Relaxed surfaces of NbNi4 (I4/m)

Miller indices refer to the conventional cell with roughly a = 5.8 Å, c = 3.6 Å. A slab's termination, or an adsorbate's site, needn't be the most stable one. Unless it was free, the lattice is the bulk crystal's, which may come from another functional.

A (121) slab (5 Nb and 20 Ni atoms), relaxed in r2SCAN:
25
Lattice="4.4376 0 0 2.1346 6.3558 0 0 0 23.1871" pbc="T T F"
Ni 1.478 2.651 7.425
Ni 1.54 0.025 7.549
Nb 3.738 1.359 7.481
Ni 3.656 3.911 7.451
Ni 5.901 5.129 7.48
Ni 2.959 0.076 9.538
Ni 0.78 1.284 9.483
Ni 2.959 2.547 9.524
Nb 5.144 3.852 9.505
Ni 2.917 5.133 9.489
Nb 0 0 11.594
Ni 2.208 1.305 11.565
Ni 4.369 2.56 11.599
Ni 2.204 3.796 11.588
Ni 4.364 5.051 11.622
Ni 3.613 6.28 13.649
Ni 3.656 1.223 13.698
Nb 1.428 2.503 13.682
Ni 3.613 3.809 13.663
Ni 5.792 5.072 13.704
Ni 5.032 6.331 15.638
Ni 0.671 1.227 15.707
Ni 2.917 2.444 15.736
Nb 2.834 4.997 15.706
Ni 5.094 3.705 15.762

A (121) slab with S added as an adsorbate (10 Nb, 40 Ni and 1 S atoms), relaxed in r2SCAN with the first 30 atoms held:
51
Lattice="-2.303 6.3558 0 -8.8753 0 0 0 0 23.1871" pbc="T T F"
Nb -5.137 1.359 6.231
Nb -0.699 1.359 6.231
Ni -7.397 2.651 6.175
Ni -2.959 2.651 6.175
Ni -9.657 3.911 6.201
Ni -5.22 3.911 6.201
Ni -7.412 5.129 6.23
Ni -2.974 5.129 6.23
Ni -7.335 0.025 6.299
Ni -2.898 0.025 6.299
Ni -8.095 1.284 8.233
Ni -3.657 1.284 8.233
Ni -10.396 5.133 8.239
Ni -5.958 5.133 8.239
Ni -5.916 0.076 8.288
Ni -1.479 0.076 8.288
Ni -5.916 2.547 8.274
Ni -1.479 2.547 8.274
Nb -8.169 3.852 8.255
Nb -3.731 3.852 8.255
Nb -4.438 0 10.344
Nb 0 0 10.344
Ni -6.667 1.305 10.315
Ni -2.229 1.305 10.315
Ni -8.944 2.56 10.349
Ni -4.507 2.56 10.349
Ni -6.672 3.796 10.338
Ni -2.234 3.796 10.338
Ni -8.949 5.051 10.372
Ni -4.511 5.051 10.372
Ni -5.218 1.242 12.442
Nb -7.448 2.506 12.429
Nb -3.011 2.506 12.417
Ni -9.696 3.794 12.422
Ni -5.266 3.817 12.419
Ni -3.056 5.061 12.432
Ni -9.696 6.278 12.396
Ni -5.261 6.284 12.422
Ni -0.78 1.2 12.461
Ni -7.514 5.083 12.467
Ni -3.74 6.219 14.434
Ni -8.289 6.343 14.382
Ni -8.165 1.235 14.453
Ni -3.866 1.264 14.502
Ni -1.501 2.435 14.544
Ni -5.983 2.466 14.481
Ni -8.193 3.709 14.512
Ni -3.798 3.728 14.458
Nb -10.435 4.992 14.455
Nb -6.05 5.009 14.487
S -2.346 1.016 15.967

A (121) slab with S added as an adsorbate (10 Nb, 40 Ni and 1 S atoms), relaxed in r2SCAN with the first 30 atoms held:
51
Lattice="-2.303 6.3558 0 -8.8753 0 0 0 0 23.1871" pbc="T T F"
Nb -5.137 1.359 6.231
Nb -0.699 1.359 6.231
Ni -7.397 2.651 6.175
Ni -2.959 2.651 6.175
Ni -9.657 3.911 6.201
Ni -5.22 3.911 6.201
Ni -7.412 5.129 6.23
Ni -2.974 5.129 6.23
Ni -7.335 0.025 6.299
Ni -2.898 0.025 6.299
Ni -8.095 1.284 8.233
Ni -3.657 1.284 8.233
Ni -10.396 5.133 8.239
Ni -5.958 5.133 8.239
Ni -5.916 0.076 8.288
Ni -1.479 0.076 8.288
Ni -5.916 2.547 8.274
Ni -1.479 2.547 8.274
Nb -8.169 3.852 8.255
Nb -3.731 3.852 8.255
Nb -4.438 0 10.344
Nb 0 0 10.344
Ni -6.667 1.305 10.315
Ni -2.229 1.305 10.315
Ni -8.944 2.56 10.349
Ni -4.507 2.56 10.349
Ni -6.672 3.796 10.338
Ni -2.234 3.796 10.338
Ni -8.949 5.051 10.372
Ni -4.511 5.051 10.372
Ni -5.236 1.224 12.432
Ni -0.783 1.254 12.404
Nb -7.451 2.531 12.431
Nb -2.993 2.506 12.402
Ni -9.699 3.836 12.42
Ni -5.248 3.805 12.443
Ni -9.709 6.291 12.405
Ni -5.262 6.263 12.402
Ni -7.517 5.085 12.452
Ni -3.077 5.093 12.475
Ni -1.555 0.167 14.366
Ni -3.841 1.187 14.386
Ni -8.205 1.264 14.416
Ni -1.468 2.52 14.431
Ni -8.301 6.296 14.386
Ni -6.003 2.401 14.47
Ni -8.192 3.755 14.518
Nb -10.519 5.012 14.546
Nb -5.972 4.986 14.532
Ni -3.837 3.535 14.553
S -3.79 5.148 16.023
